Relaxed structures: Pm-3m HoRh(111) on R-3m Ge4As2Te7(0001)

3 cells of HoRh(111) on 4 of Ge4As2Te7(0001), with [11-2] along [1-210]; the film is strained by +0.2% and +0.2% in the plane and −0.1% along its normal. The learned potential PET-MAD placed the film on the substrate, for up to three pairs of terminations. DFT then relaxed up to 6 Å on each side of the interface, with the rest of the substrate held and the rest of the film rigid, and the same atoms of each slab alone.

The interface (8 As, 16 Ge, 18 Ho, 18 Rh and 28 Te atoms), relaxed in r2SCAN+rVV10:
88
Lattice="8.2846 0 0 -4.1423 7.1746 0 0 0 48" pbc="T T F"
Te 0.001 0.001 7.13
Te 4.144 0.001 7.13
Te -2.07 3.588 7.13
Te 2.073 3.588 7.13
As 0.001 2.392 8.667
As 4.143 2.392 8.667
As -2.07 5.979 8.667
As 2.072 5.979 8.667
Te 2.075 1.198 10.503
Te 6.218 1.198 10.503
Te 0.004 4.785 10.503
Te 4.147 4.785 10.503
Ge 0 0 12.167
Ge 4.142 0 12.167
Ge -2.071 3.587 12.167
Ge 2.071 3.587 12.167
Te 0 2.392 13.963
Te 4.142 2.392 13.963
Te -2.071 5.979 13.963
Te 2.071 5.979 13.963
Ge 2.071 1.196 15.676
Ge 6.213 1.196 15.676
Ge 0 4.783 15.676
Ge 4.142 4.783 15.676
Te 0 0 17.436
Te 4.142 0 17.436
Te -2.071 3.587 17.436
Te 2.071 3.587 17.436
Ge 0 2.392 19.197
Ge 4.142 2.392 19.197
Ge -2.071 5.979 19.197
Ge 2.071 5.979 19.197
Te 2.071 1.196 20.91
Te 6.213 1.196 20.91
Te 0 4.783 20.91
Te 4.142 4.783 20.91
Ge 0 0 22.706
Ge 4.142 0 22.706
Ge -2.071 3.587 22.706
Ge 2.071 3.587 22.706
Te 4.047 2.37 24.33
Te 2.102 6.009 24.25
Te -2.052 5.951 24.366
Te -0.015 2.424 24.489
As 4.772 4.352 25.923
As -0.007 4.436 26.286
As 6.517 2.75 26.716
As 2.274 0.872 27.43
Te 2.058 3.411 27.838
Te 0.114 0.433 28.926
Te 0.637 6.233 29.24
Te 5.395 3.485 29.341
Ho 3.135 1.252 30.213
Ho -0.09 3.245 30.164
Ho 3.24 5.227 30.428
Rh 0.645 0.711 31.561
Rh 4.619 3.069 31.835
Rh 0.66 5.395 31.774
Ho 6.144 0.764 32.339
Ho -2.078 5.498 32.342
Ho 1.986 3.077 32.747
Rh -0.757 3.099 33.44
Rh 3.404 5.519 33.415
Rh 3.401 0.7 33.451
Ho 0.61 0.656 34.443
Ho 4.829 3.127 34.515
Ho 0.627 5.555 34.5
Rh 6.169 0.723 35.339
Rh -2.119 5.507 35.346
Rh 2.02 3.11 35.481
Ho 3.406 0.724 36.393
Ho -0.736 3.115 36.393
Ho 3.406 5.507 36.393
Rh 0.642 0.722 37.377
Rh 4.784 3.113 37.377
Rh 0.642 5.505 37.377
Ho 6.167 0.722 38.305
Ho 2.024 3.114 38.305
Ho -2.118 5.505 38.305
Rh 3.403 0.721 39.334
Rh -0.739 3.112 39.334
Rh 3.403 5.504 39.334
Ho 0.643 0.72 40.452
Ho 4.785 3.111 40.452
Ho 0.643 5.503 40.452
Rh 6.165 0.714 40.891
Rh 2.023 3.105 40.891
Rh -2.12 5.497 40.891

The strained slab of Pm-3m HoRh(111) alone (18 Ho and 18 Rh atoms), relaxed in r2SCAN+rVV10:
36
Lattice="8.2846 0 0 -4.1423 7.1746 0 0 0 24" pbc="T T F"
Ho 3.437 0.746 6.946
Ho -0.705 3.138 6.946
Ho 3.437 5.529 6.946
Rh 0.672 0.74 7.95
Rh 4.814 3.132 7.95
Rh 0.672 5.523 7.95
Ho 6.19 0.732 8.831
Ho 2.048 3.124 8.831
Ho -2.094 5.515 8.831
Rh 3.428 0.73 9.744
Rh -0.715 3.122 9.744
Rh 3.428 5.513 9.744
Ho 0.666 0.729 10.767
Ho 4.808 3.12 10.767
Ho 0.666 5.512 10.767
Rh 6.186 0.725 11.706
Rh 2.044 3.117 11.706
Rh -2.098 5.508 11.706
Ho 3.425 0.725 12.708
Ho -0.717 3.117 12.708
Ho 3.425 5.508 12.708
Rh 0.661 0.723 13.692
Rh 4.804 3.115 13.692
Rh 0.661 5.506 13.692
Ho 6.186 0.724 14.619
Ho 2.044 3.115 14.619
Ho -2.099 5.507 14.619
Rh 3.422 0.722 15.649
Rh -0.72 3.114 15.649
Rh 3.422 5.505 15.649
Ho 0.662 0.722 16.766
Ho 4.804 3.113 16.766
Ho 0.662 5.505 16.766
Rh 6.184 0.716 17.206
Rh 2.042 3.107 17.206
Rh -2.1 5.499 17.206

The interface (8 As, 16 Ge, 18 Ho, 18 Rh and 28 Te atoms), relaxed in r2SCAN+rVV10:
88
Lattice="8.2846 0 0 -4.1423 7.1746 0 0 0 48" pbc="T T F"
Te 0.001 0.001 7.343
Te 4.144 0.001 7.343
Te -2.07 3.588 7.343
Te 2.073 3.588 7.343
As 0.001 2.392 8.88
As 4.143 2.392 8.88
As -2.07 5.979 8.88
As 2.072 5.979 8.88
Te 2.075 1.198 10.715
Te 6.218 1.198 10.715
Te 0.004 4.785 10.715
Te 4.147 4.785 10.715
Ge 0 0 12.38
Ge 4.142 0 12.38
Ge -2.071 3.587 12.38
Ge 2.071 3.587 12.38
Te 0 2.392 14.176
Te 4.142 2.392 14.176
Te -2.071 5.979 14.176
Te 2.071 5.979 14.176
Ge 2.071 1.196 15.889
Ge 6.213 1.196 15.889
Ge 0 4.783 15.889
Ge 4.142 4.783 15.889
Te 0 0 17.649
Te 4.142 0 17.649
Te -2.071 3.587 17.649
Te 2.071 3.587 17.649
Ge 0 2.392 19.41
Ge 4.142 2.392 19.41
Ge -2.071 5.979 19.41
Ge 2.071 5.979 19.41
Te 2.071 1.196 21.122
Te 6.213 1.196 21.122
Te 0 4.783 21.122
Te 4.142 4.783 21.122
Ge 0 0 22.918
Ge 4.142 0 22.918
Ge -2.071 3.587 22.918
Ge 2.071 3.587 22.918
Te -0.028 2.36 24.569
Te 4.16 2.39 24.561
Te 2.029 5.919 24.633
Te -2.019 6.003 24.612
As 6.306 1.367 26.229
As 0.1 4.951 26.372
As 2.267 1.066 26.459
As 4.148 4.79 26.452
Te 2.049 3.655 27.901
Te -3.888 7.152 27.942
Te 6.128 3.434 27.959
Te 0.114 7.007 29.03
Rh 5.389 2.006 30.058
Rh 1.366 4.913 30.115
Rh -2.334 6.955 30.087
Ho 2.765 2.296 30.657
Ho -1.285 4.524 30.717
Ho 2.948 7.064 30.683
Rh 0.095 7.012 31.812
Rh 0.095 2.23 31.9
Rh 4.239 4.631 31.861
Ho 5.585 2.216 32.765
Ho 1.489 4.634 32.786
Ho -2.658 7.007 32.773
Rh 2.852 2.209 33.689
Rh -1.284 4.622 33.694
Rh 2.838 7.012 33.696
Ho 0.083 2.223 34.681
Ho 4.235 4.612 34.676
Ho 0.088 7.006 34.701
Rh 5.609 2.219 35.657
Rh 1.467 4.61 35.657
Rh -2.675 7.002 35.657
Ho 2.849 2.219 36.613
Ho -1.293 4.611 36.613
Ho 2.849 7.002 36.613
Rh 0.085 2.217 37.676
Rh 4.227 4.609 37.676
Rh 0.085 7.001 37.676
Ho 5.607 2.218 38.589
Ho 1.465 4.609 38.589
Ho -2.678 7.001 38.589
Rh 2.844 2.218 39.49
Rh -1.298 4.609 39.49
Rh 2.844 7.001 39.49
Ho 0.081 2.22 40.548
Ho 4.223 4.612 40.548
Ho 0.081 7.003 40.548

The strained slab of Pm-3m HoRh(111) alone (18 Ho and 18 Rh atoms), relaxed in r2SCAN+rVV10:
36
Lattice="8.2846 0 0 -4.1423 7.1746 0 0 0 24" pbc="T T F"
Rh 5.045 1.296 6.83
Rh 0.926 5.556 6.834
Rh -1.629 7.032 6.833
Ho 2.696 2.46 7.358
Ho -1.438 4.414 7.368
Ho 3.086 7.017 7.358
Rh 0.062 2.229 8.53
Rh 4.203 4.621 8.53
Rh 0.063 7.014 8.799
Ho 5.554 2.177 9.4
Ho 1.407 4.678 9.403
Ho -2.633 7.011 9.401
Rh 2.81 2.241 10.391
Rh -1.322 4.616 10.413
Rh 2.84 7.007 10.392
Ho 0.062 2.231 11.34
Ho 4.205 4.623 11.34
Ho 0.067 7.023 11.453
Rh 5.584 2.23 12.345
Rh 1.441 4.621 12.345
Rh -2.701 7.013 12.345
Ho 2.824 2.23 13.301
Ho -1.318 4.622 13.301
Ho 2.824 7.013 13.301
Rh 0.059 2.229 14.364
Rh 4.202 4.62 14.364
Rh 0.059 7.012 14.364
Ho 5.582 2.229 15.276
Ho 1.439 4.621 15.276
Ho -2.703 7.012 15.276
Rh 2.819 2.229 16.178
Rh -1.323 4.62 16.178
Rh 2.819 7.012 16.178
Ho 0.056 2.231 17.236
Ho 4.198 4.623 17.236
Ho 0.056 7.014 17.236
